Relaxed structures from a DFT study of SiH2I2 adsorbed on Ir(111), with a quarter layer of O in fcc hollows (2×2)

They can include metastable forms and reference structures, such as a clean host or a free molecule. Learned potentials proposed many of the starting structures, and made any amorphous part.

A slab (H2I2Ir64O4Si), relaxed in r2SCAN+rVV10 with the first 32 atoms held:
73
Lattice="10.8437 0 0 -5.4218 9.3909 0 0 0 29" pbc="T T F"
Ir 0 1.565 5
Ir 2.711 1.565 5
Ir 5.422 1.565 5
Ir 8.133 1.565 5
Ir -1.355 3.913 5
Ir 1.355 3.913 5
Ir 4.066 3.913 5
Ir 6.777 3.913 5
Ir -2.711 6.261 5
Ir 0 6.261 5
Ir 2.711 6.261 5
Ir 5.422 6.261 5
Ir -4.066 8.608 5
Ir -1.355 8.608 5
Ir 1.355 8.608 5
Ir 4.066 8.608 5
Ir 1.355 0.783 7.213
Ir 4.066 0.783 7.213
Ir 6.777 0.783 7.213
Ir 9.488 0.783 7.213
Ir 0 3.13 7.213
Ir 2.711 3.13 7.213
Ir 5.422 3.13 7.213
Ir 8.133 3.13 7.213
Ir -1.355 5.478 7.213
Ir 1.355 5.478 7.213
Ir 4.066 5.478 7.213
Ir 6.777 5.478 7.213
Ir -2.711 7.826 7.213
Ir 0 7.826 7.213
Ir 2.711 7.826 7.213
Ir 5.422 7.826 7.213
Ir -1.354 2.345 9.384
Ir 4.075 2.345 9.387
Ir 6.783 2.34 9.401
Ir 1.36 2.356 9.422
Ir -2.706 4.69 9.38
Ir -0.003 4.692 9.378
Ir 2.72 4.693 9.375
Ir 5.425 4.69 9.384
Ir -4.063 7.043 9.383
Ir -1.342 7.038 9.411
Ir 4.061 7.039 9.412
Ir 1.358 7.05 9.39
Ir -5.417 9.385 9.377
Ir -2.706 9.385 9.383
Ir 0.012 9.385 9.398
Ir 2.705 9.384 9.404
Ir 0.049 1.584 11.638
Ir 2.658 1.59 11.644
Ir 5.473 1.607 11.635
Ir 8.082 1.605 11.633
Ir -1.344 3.914 11.562
Ir 1.354 3.853 11.593
Ir 4.057 3.916 11.557
Ir 6.778 3.852 11.636
Ir -2.666 6.285 11.633
Ir -0.06 6.274 11.574
Ir 2.774 6.275 11.577
Ir 5.377 6.288 11.641
Ir -1.377 8.549 11.625
Ir -4.066 8.606 11.56
Ir 1.358 8.589 11.642
Ir 4.09 8.559 11.623
O 4.063 0.783 12.844
O 6.78 5.477 12.847
O 9.49 0.786 12.853
O 1.356 5.534 12.972
I 1.343 8.324 14.283
Si 1.329 5.7 14.775
H 0.022 5.013 14.854
H 2.627 5.002 14.897
I 1.292 6.5 17.241

A slab (H2I2Ir64O4Si), relaxed in r2SCAN+rVV10 with the first 32 atoms held:
73
Lattice="10.8437 0 0 -5.4218 9.3909 0 0 0 29" pbc="T T F"
Ir 0 1.565 5
Ir 2.711 1.565 5
Ir 5.422 1.565 5
Ir 8.133 1.565 5
Ir -1.355 3.913 5
Ir 1.355 3.913 5
Ir 4.066 3.913 5
Ir 6.777 3.913 5
Ir -2.711 6.261 5
Ir 0 6.261 5
Ir 2.711 6.261 5
Ir 5.422 6.261 5
Ir -4.066 8.608 5
Ir -1.355 8.608 5
Ir 1.355 8.608 5
Ir 4.066 8.608 5
Ir 1.355 0.783 7.213
Ir 4.066 0.783 7.213
Ir 6.777 0.783 7.213
Ir 9.488 0.783 7.213
Ir 0 3.13 7.213
Ir 2.711 3.13 7.213
Ir 5.422 3.13 7.213
Ir 8.133 3.13 7.213
Ir -1.355 5.478 7.213
Ir 1.355 5.478 7.213
Ir 4.066 5.478 7.213
Ir 6.777 5.478 7.213
Ir -2.711 7.826 7.213
Ir 0 7.826 7.213
Ir 2.711 7.826 7.213
Ir 5.422 7.826 7.213
Ir 1.367 2.349 9.386
Ir 6.771 2.348 9.395
Ir 9.491 2.34 9.378
Ir 4.071 2.351 9.373
Ir -2.705 4.696 9.373
Ir 0.003 4.698 9.376
Ir 2.721 4.701 9.372
Ir 5.421 4.701 9.373
Ir -1.351 7.041 9.393
Ir -4.066 7.051 9.402
Ir 1.36 7.051 9.401
Ir 4.068 7.054 9.434
Ir -2.704 9.384 9.396
Ir 0.009 9.384 9.394
Ir 2.704 9.369 9.434
Ir 5.429 9.37 9.433
Ir 0.012 1.602 11.538
Ir 8.12 1.597 11.539
Ir 2.653 1.63 11.608
Ir 5.469 1.627 11.617
Ir -1.355 3.863 11.555
Ir 1.361 3.867 11.624
Ir 4.07 3.912 11.557
Ir 6.776 3.866 11.626
Ir -0.051 6.247 11.62
Ir 2.744 6.242 11.611
Ir -2.656 6.254 11.617
Ir 5.387 6.251 11.621
Ir -1.362 8.533 11.608
Ir -4.064 8.616 11.649
Ir 1.352 8.616 11.64
Ir 4.063 8.608 11.609
O 4.045 0.805 12.806
O 1.347 5.451 12.872
O 6.799 5.466 12.872
O 3.997 8.893 13.6
I 0.932 8.473 14.233
I -3.695 8.574 14.348
H 4.605 6.575 14.692
Si 4.692 8.051 14.757
H 4.42 8.593 16.105

A slab (H2I2Ir64O4Si), relaxed in r2SCAN+rVV10 with the first 32 atoms held:
73
Lattice="10.8437 0 0 -5.4218 9.3909 0 0 0 29" pbc="T T F"
Ir 0 1.565 5
Ir 2.711 1.565 5
Ir 5.422 1.565 5
Ir 8.133 1.565 5
Ir -1.355 3.913 5
Ir 1.355 3.913 5
Ir 4.066 3.913 5
Ir 6.777 3.913 5
Ir -2.711 6.261 5
Ir 0 6.261 5
Ir 2.711 6.261 5
Ir 5.422 6.261 5
Ir -4.066 8.608 5
Ir -1.355 8.608 5
Ir 1.355 8.608 5
Ir 4.066 8.608 5
Ir 1.355 0.783 7.213
Ir 4.066 0.783 7.213
Ir 6.777 0.783 7.213
Ir 9.488 0.783 7.213
Ir 0 3.13 7.213
Ir 2.711 3.13 7.213
Ir 5.422 3.13 7.213
Ir 8.133 3.13 7.213
Ir -1.355 5.478 7.213
Ir 1.355 5.478 7.213
Ir 4.066 5.478 7.213
Ir 6.777 5.478 7.213
Ir -2.711 7.826 7.213
Ir 0 7.826 7.213
Ir 2.711 7.826 7.213
Ir 5.422 7.826 7.213
Ir 1.359 2.344 9.399
Ir 4.072 2.348 9.382
Ir 6.783 2.342 9.398
Ir -1.353 2.351 9.384
Ir -2.703 4.691 9.379
Ir 0 4.691 9.379
Ir 2.72 4.692 9.377
Ir 5.423 4.692 9.381
Ir -4.064 7.045 9.38
Ir -1.349 7.042 9.394
Ir 1.36 7.048 9.397
Ir 4.068 7.045 9.396
Ir -5.417 9.386 9.377
Ir -2.71 9.386 9.38
Ir 0.011 9.385 9.394
Ir 2.705 9.384 9.403
Ir 0.058 1.597 11.636
Ir 2.65 1.599 11.634
Ir 5.477 1.615 11.624
Ir 8.079 1.608 11.626
Ir 1.358 3.841 11.629
Ir -1.353 3.914 11.569
Ir 4.069 3.91 11.556
Ir 6.779 3.856 11.632
Ir -2.665 6.288 11.623
Ir -0.07 6.285 11.613
Ir 2.786 6.279 11.616
Ir 5.373 6.29 11.634
Ir -1.376 8.54 11.618
Ir 4.08 8.542 11.625
Ir -4.067 8.608 11.557
Ir 1.348 8.598 11.654
O 4.066 0.791 12.834
O 9.488 0.783 12.844
O 1.368 5.475 12.819
O 6.78 5.478 12.85
I 1.409 8.55 14.367
H -1.843 8.221 14.502
I -0.947 5.179 15.217
Si -0.743 7.6 15.26
H -0.664 8.027 16.673

A slab (H2I2Ir64O4Si), relaxed in r2SCAN+rVV10 with the first 32 atoms held:
73
Lattice="10.8437 0 0 -5.4218 9.3909 0 0 0 29" pbc="T T F"
Ir 0 1.565 5
Ir 2.711 1.565 5
Ir 5.422 1.565 5
Ir 8.133 1.565 5
Ir -1.355 3.913 5
Ir 1.355 3.913 5
Ir 4.066 3.913 5
Ir 6.777 3.913 5
Ir -2.711 6.261 5
Ir 0 6.261 5
Ir 2.711 6.261 5
Ir 5.422 6.261 5
Ir -4.066 8.608 5
Ir -1.355 8.608 5
Ir 1.355 8.608 5
Ir 4.066 8.608 5
Ir 1.355 0.783 7.213
Ir 4.066 0.783 7.213
Ir 6.777 0.783 7.213
Ir 9.488 0.783 7.213
Ir 0 3.13 7.213
Ir 2.711 3.13 7.213
Ir 5.422 3.13 7.213
Ir 8.133 3.13 7.213
Ir -1.355 5.478 7.213
Ir 1.355 5.478 7.213
Ir 4.066 5.478 7.213
Ir 6.777 5.478 7.213
Ir -2.711 7.826 7.213
Ir 0 7.826 7.213
Ir 2.711 7.826 7.213
Ir 5.422 7.826 7.213
Ir 0.011 0.002 9.371
Ir 2.712 0.003 9.374
Ir 5.429 0.002 9.373
Ir 8.134 0.02 9.404
Ir -1.345 2.349 9.395
Ir 1.363 2.34 9.406
Ir 4.065 2.358 9.399
Ir 6.785 2.35 9.425
Ir -2.7 4.69 9.394
Ir -0.013 4.676 9.418
Ir 2.714 4.68 9.405
Ir 5.437 4.676 9.428
Ir -4.062 7.046 9.368
Ir -1.36 7.045 9.396
Ir 1.357 7.036 9.376
Ir 4.074 7.038 9.384
Ir -0.019 6.278 11.547
Ir 2.715 6.292 11.537
Ir 0.066 1.549 11.617
Ir 2.674 1.556 11.621
Ir 5.44 1.553 11.61
Ir -1.327 3.938 11.614
Ir 1.336 3.906 11.647
Ir 4.036 3.929 11.639
Ir -2.654 6.331 11.623
Ir 5.35 6.33 11.603
Ir 4.075 8.531 11.609
Ir -4.059 8.603 11.551
Ir -1.349 8.566 11.629
Ir 1.349 8.55 11.559
Ir 8.082 1.509 11.675
Ir 6.728 3.872 11.667
O 6.743 5.597 12.82
O 9.563 0.686 12.86
O 4.071 0.765 12.888
I 8.235 3.21 13.912
Si 1.318 3.971 13.942
I 3.938 3.999 14.335
H 0.746 6.092 14.357
H 0.962 2.799 14.773
O 0.734 5.235 14.8

A slab (H2I2Ir64O4Si), relaxed in rev-vdW-DF2 with the first 32 atoms held:
73
Lattice="10.9141 0 0 -5.4571 9.4519 0 0 0 29.1885" pbc="T T F"
Ir 0 1.575 5.033
Ir 2.729 1.575 5.033
Ir 5.457 1.575 5.033
Ir 8.186 1.575 5.033
Ir -1.364 3.938 5.033
Ir 1.364 3.938 5.033
Ir 4.092 3.938 5.033
Ir 6.821 3.938 5.033
Ir -2.729 6.302 5.033
Ir 0 6.302 5.033
Ir 2.729 6.302 5.033
Ir 5.457 6.302 5.033
Ir -4.092 8.664 5.033
Ir -1.364 8.664 5.033
Ir 1.364 8.664 5.033
Ir 4.092 8.664 5.033
Ir 1.364 0.788 7.26
Ir 4.092 0.788 7.26
Ir 6.821 0.788 7.26
Ir 9.55 0.788 7.26
Ir 0 3.15 7.26
Ir 2.729 3.15 7.26
Ir 5.457 3.15 7.26
Ir 8.186 3.15 7.26
Ir -1.364 5.514 7.26
Ir 1.364 5.514 7.26
Ir 4.092 5.514 7.26
Ir 6.821 5.514 7.26
Ir -2.729 7.877 7.26
Ir 0 7.877 7.26
Ir 2.729 7.877 7.26
Ir 5.457 7.877 7.26
Ir 4.1 2.36 9.448
Ir 9.55 2.36 9.446
Ir -2.725 4.722 9.442
Ir -0.002 4.723 9.44
Ir 2.736 4.724 9.437
Ir 5.46 4.722 9.445
Ir -4.09 7.088 9.444
Ir -5.454 9.447 9.438
Ir -2.724 9.447 9.444
Ir 1.368 2.37 9.489
Ir 6.826 2.356 9.469
Ir -1.352 7.084 9.479
Ir 1.366 7.096 9.451
Ir 4.088 7.085 9.479
Ir 0.011 9.446 9.459
Ir 2.722 9.445 9.466
Ir -1.353 3.94 11.635
Ir 4.082 3.942 11.632
Ir -0.056 6.313 11.649
Ir -4.093 8.662 11.635
Ir 0.044 1.591 11.711
Ir 2.682 1.596 11.716
Ir 5.502 1.615 11.707
Ir 8.141 1.614 11.706
Ir 1.363 3.882 11.665
Ir 6.822 3.883 11.708
Ir -2.689 6.324 11.706
Ir 2.787 6.314 11.65
Ir 5.417 6.326 11.713
Ir -1.388 8.613 11.698
Ir 1.367 8.647 11.712
Ir 4.117 8.62 11.695
O 4.091 0.789 12.942
O 9.551 0.791 12.947
O 6.824 5.511 12.942
O 1.365 5.571 13.066
I 1.356 8.382 14.371
Si 1.363 5.748 14.884
H 0.055 5.05 14.998
H 2.673 5.054 15
I 1.36 6.618 17.349

A slab (H2I2Ir64O4Si), relaxed in vdW-DF2 with the first 32 atoms held:
73
Lattice="11.2731 0 0 -5.6365 9.7628 0 0 0 30.1484" pbc="T T F"
Ir 0 1.627 5.198
Ir 2.818 1.627 5.198
Ir 5.637 1.627 5.198
Ir 8.455 1.627 5.198
Ir -1.409 4.068 5.198
Ir 1.409 4.068 5.198
Ir 4.227 4.068 5.198
Ir 7.045 4.068 5.198
Ir -2.818 6.509 5.198
Ir 0 6.509 5.198
Ir 2.818 6.509 5.198
Ir 5.637 6.509 5.198
Ir -4.227 8.949 5.198
Ir -1.409 8.949 5.198
Ir 1.409 8.949 5.198
Ir 4.227 8.949 5.198
Ir 1.409 0.814 7.499
Ir 4.227 0.814 7.499
Ir 7.045 0.814 7.499
Ir 9.864 0.814 7.499
Ir 0 3.254 7.499
Ir 2.818 3.254 7.499
Ir 5.637 3.254 7.499
Ir 8.455 3.254 7.499
Ir -1.409 5.695 7.499
Ir 1.409 5.695 7.499
Ir 4.227 5.695 7.499
Ir 7.045 5.695 7.499
Ir -2.818 8.136 7.499
Ir 0 8.136 7.499
Ir 2.818 8.136 7.499
Ir 5.637 8.136 7.499
Ir 4.228 2.442 9.739
Ir 5.64 4.876 9.739
Ir -4.222 7.315 9.737
Ir 1.408 7.325 9.747
Ir -5.632 9.759 9.725
Ir -2.813 9.761 9.728
Ir 8.446 0.001 9.756
Ir -1.409 2.449 9.765
Ir 1.405 2.441 9.796
Ir 7.049 2.442 9.768
Ir -2.809 4.874 9.756
Ir -0.002 4.866 9.834
Ir 2.814 4.881 9.776
Ir -1.409 7.313 9.779
Ir 4.236 7.323 9.779
Ir 0.014 9.758 9.75
Ir 4.221 4.084 11.995
Ir -0.026 6.536 12.022
Ir 2.851 6.52 12.022
Ir -4.221 8.938 12.004
Ir 1.416 8.943 12.026
Ir 0.074 1.613 12.071
Ir 2.762 1.629 12.078
Ir 5.7 1.68 12.116
Ir 8.35 1.674 12.1
Ir 1.439 4.019 12.077
Ir 7.024 3.967 12.1
Ir -1.399 4.07 12.114
Ir -2.756 6.574 12.088
Ir 5.561 6.559 12.106
Ir -1.451 8.885 12.079
Ir 4.286 8.88 12.079
O 4.239 0.82 13.312
O 9.834 0.82 13.289
O 7.04 5.678 13.278
O 1.668 4.065 14.182
I 1.449 7.46 14.432
I -1.657 4.077 15.023
H 0.767 1.874 15.349
Si 0.843 3.349 15.361
H 1.19 3.89 16.69

A slab (H2I2Ir64O4Si), relaxed in rev-vdW-DF2 with the first 32 atoms held:
73
Lattice="10.9141 0 0 -5.4571 9.4519 0 0 0 29.1885" pbc="T T F"
Ir 0 1.575 5.033
Ir 2.729 1.575 5.033
Ir 5.457 1.575 5.033
Ir 8.186 1.575 5.033
Ir -1.364 3.938 5.033
Ir 1.364 3.938 5.033
Ir 4.092 3.938 5.033
Ir 6.821 3.938 5.033
Ir -2.729 6.302 5.033
Ir 0 6.302 5.033
Ir 2.729 6.302 5.033
Ir 5.457 6.302 5.033
Ir -4.092 8.664 5.033
Ir -1.364 8.664 5.033
Ir 1.364 8.664 5.033
Ir 4.092 8.664 5.033
Ir 1.364 0.788 7.26
Ir 4.092 0.788 7.26
Ir 6.821 0.788 7.26
Ir 9.55 0.788 7.26
Ir 0 3.15 7.26
Ir 2.729 3.15 7.26
Ir 5.457 3.15 7.26
Ir 8.186 3.15 7.26
Ir -1.364 5.514 7.26
Ir 1.364 5.514 7.26
Ir 4.092 5.514 7.26
Ir 6.821 5.514 7.26
Ir -2.729 7.877 7.26
Ir 0 7.877 7.26
Ir 2.729 7.877 7.26
Ir 5.457 7.877 7.26
Ir 0.009 0.002 9.433
Ir 2.73 0.004 9.437
Ir 5.463 0.002 9.436
Ir -4.09 7.091 9.43
Ir 1.365 7.082 9.437
Ir 4.101 7.085 9.449
Ir 8.187 0.019 9.463
Ir -1.355 2.365 9.459
Ir 1.371 2.356 9.472
Ir 4.091 2.374 9.461
Ir 6.83 2.366 9.492
Ir -2.719 4.721 9.457
Ir -0.013 4.707 9.477
Ir 2.731 4.711 9.465
Ir 5.47 4.708 9.486
Ir -1.371 7.092 9.461
Ir -0.017 6.32 11.624
Ir 2.73 6.331 11.614
Ir 1.358 8.608 11.634
Ir -4.086 8.66 11.626
Ir 8.139 1.517 11.743
Ir 0.06 1.558 11.689
Ir 2.694 1.565 11.694
Ir 5.476 1.564 11.683
Ir 1.346 3.934 11.72
Ir 6.771 3.907 11.733
Ir -1.335 3.965 11.688
Ir 4.062 3.954 11.71
Ir -2.678 6.368 11.697
Ir 5.394 6.367 11.677
Ir -1.359 8.624 11.703
Ir 4.102 8.591 11.684
O 6.79 5.635 12.922
O 9.626 0.692 12.954
O 4.101 0.771 12.977
I 8.299 3.234 14.001
Si 1.328 3.989 14.033
I 3.968 4.026 14.421
H 0.736 6.12 14.436
H 0.975 2.809 14.87
O 0.741 5.262 14.901

A slab (H2I2Ir64O4Si), relaxed in vdW-DF2 with the first 32 atoms held:
73
Lattice="11.2731 0 0 -5.6365 9.7628 0 0 0 30.1484" pbc="T T F"
Ir 0 1.627 5.198
Ir 2.818 1.627 5.198
Ir 5.637 1.627 5.198
Ir 8.455 1.627 5.198
Ir -1.409 4.068 5.198
Ir 1.409 4.068 5.198
Ir 4.227 4.068 5.198
Ir 7.045 4.068 5.198
Ir -2.818 6.509 5.198
Ir 0 6.509 5.198
Ir 2.818 6.509 5.198
Ir 5.637 6.509 5.198
Ir -4.227 8.949 5.198
Ir -1.409 8.949 5.198
Ir 1.409 8.949 5.198
Ir 4.227 8.949 5.198
Ir 1.409 0.814 7.499
Ir 4.227 0.814 7.499
Ir 7.045 0.814 7.499
Ir 9.864 0.814 7.499
Ir 0 3.254 7.499
Ir 2.818 3.254 7.499
Ir 5.637 3.254 7.499
Ir 8.455 3.254 7.499
Ir -1.409 5.695 7.499
Ir 1.409 5.695 7.499
Ir 4.227 5.695 7.499
Ir 7.045 5.695 7.499
Ir -2.818 8.136 7.499
Ir 0 8.136 7.499
Ir 2.818 8.136 7.499
Ir 5.637 8.136 7.499
Ir 0.01 0.01 9.743
Ir 2.815 0.013 9.745
Ir 5.639 -0.001 9.729
Ir 8.455 0.006 9.735
Ir -4.224 7.323 9.747
Ir 1.406 7.305 9.731
Ir 1.407 2.447 9.782
Ir 7.046 2.442 9.756
Ir -1.4 2.453 9.77
Ir 4.218 2.454 9.767
Ir -2.802 4.872 9.768
Ir -0.006 4.854 9.8
Ir 2.824 4.859 9.775
Ir 5.641 4.872 9.774
Ir -1.42 7.324 9.76
Ir 4.236 7.327 9.753
Ir -0.009 6.54 11.998
Ir 2.817 6.55 11.99
Ir -4.224 8.946 12.006
Ir 1.405 8.891 12.003
Ir 0.084 1.645 12.094
Ir 5.723 1.632 12.089
Ir 8.358 1.62 12.087
Ir 2.718 1.651 12.102
Ir 7.035 3.92 12.081
Ir -1.398 4.087 12.125
Ir 4.22 4.087 12.083
Ir -2.704 6.607 12.087
Ir 5.498 6.615 12.077
Ir -1.395 8.862 12.105
Ir 4.213 8.869 12.1
Ir 1.416 4.079 12.213
O 7.017 5.717 13.127
O 4.241 0.814 13.275
O 9.846 0.803 13.282
Si 1.589 4.244 14.56
I -1.998 3.915 14.816
I 4.309 4.106 14.914
H 1.268 6.468 14.947
O 1.209 5.617 15.409
H 1.23 3.135 15.463
